Relaxed structures: Im-3m Li(110) on Pm-3m HoRh(110)

4 cells of Li(110) on 2 of HoRh(110), with [1-11] along [1-11]; the film is strained by −2.9% and −2.9% in the plane and +1.8% along its normal. The learned potential PET-MAD placed the film on the substrate, for up to three pairs of terminations. DFT then relaxed up to 6 Å on each side of the interface, with the rest of the substrate held and the rest of the film rigid, and the same atoms of each slab alone.

The interface (Ho10Li20Rh10), relaxed in r2SCAN+rVV10:
40
Lattice="3.3742 4.7719 0 -3.3742 4.7719 0 0 0 35.84" pbc="T T F"
Ho -3.373 4.771 6.967
Ho 0.001 4.771 6.967
Rh -1.685 7.15 7.234
Rh 1.69 7.15 7.234
Rh -1.687 4.769 9.372
Rh 1.688 4.769 9.372
Ho 0.002 2.384 9.458
Ho 0.002 7.156 9.458
Ho 0 0 11.872
Rh -1.687 2.386 11.872
Rh 1.687 2.386 11.872
Ho 0 4.772 11.872
Ho -0.001 2.387 14.259
Rh -1.688 4.773 14.264
Rh 1.686 4.773 14.264
Ho 0 7.159 14.26
Ho -0.001 0.002 16.611
Rh -1.689 2.388 16.59
Rh 1.685 2.388 16.589
Ho -0.001 4.773 16.611
Li -0.001 2.384 18.76
Li -0.006 7.156 18.759
Li -1.69 4.765 19.355
Li 1.685 4.771 19.355
Li 1.682 2.379 21.449
Li 1.682 7.15 21.45
Li -0.004 4.764 21.758
Li -0.004 9.536 21.758
Li -0.004 2.379 24.097
Li -1.692 4.765 24.097
Li 1.683 4.765 24.097
Li -0.004 7.151 24.097
Li -0.004 4.754 26.54
Li -1.691 7.14 26.54
Li 1.684 7.139 26.54
Li -0.004 9.525 26.54
Li -0.005 2.381 28.93
Li -1.693 4.767 28.93
Li 1.682 4.767 28.93
Li -0.005 7.153 28.93

The strained slab of Im-3m Li(110) alone (Li20), relaxed in r2SCAN+rVV10:
20
Lattice="3.3742 4.7719 0 -3.3742 4.7719 0 0 0 23.04" pbc="T T F"
Li -0.003 2.382 6.688
Li -1.693 4.764 6.696
Li 1.685 4.767 6.694
Li -0.005 7.15 6.689
Li 0 4.733 9.081
Li -1.69 7.115 9.083
Li 1.684 7.124 9.083
Li -0.007 9.506 9.082
Li -0.004 2.38 11.519
Li -1.692 4.766 11.519
Li 1.683 4.766 11.519
Li -0.004 7.152 11.519
Li -0.004 4.754 13.962
Li -1.691 7.14 13.962
Li 1.684 7.14 13.962
Li -0.004 9.526 13.962
Li -0.005 2.382 16.352
Li -1.693 4.768 16.352
Li 1.682 4.768 16.352
Li -0.005 7.153 16.352
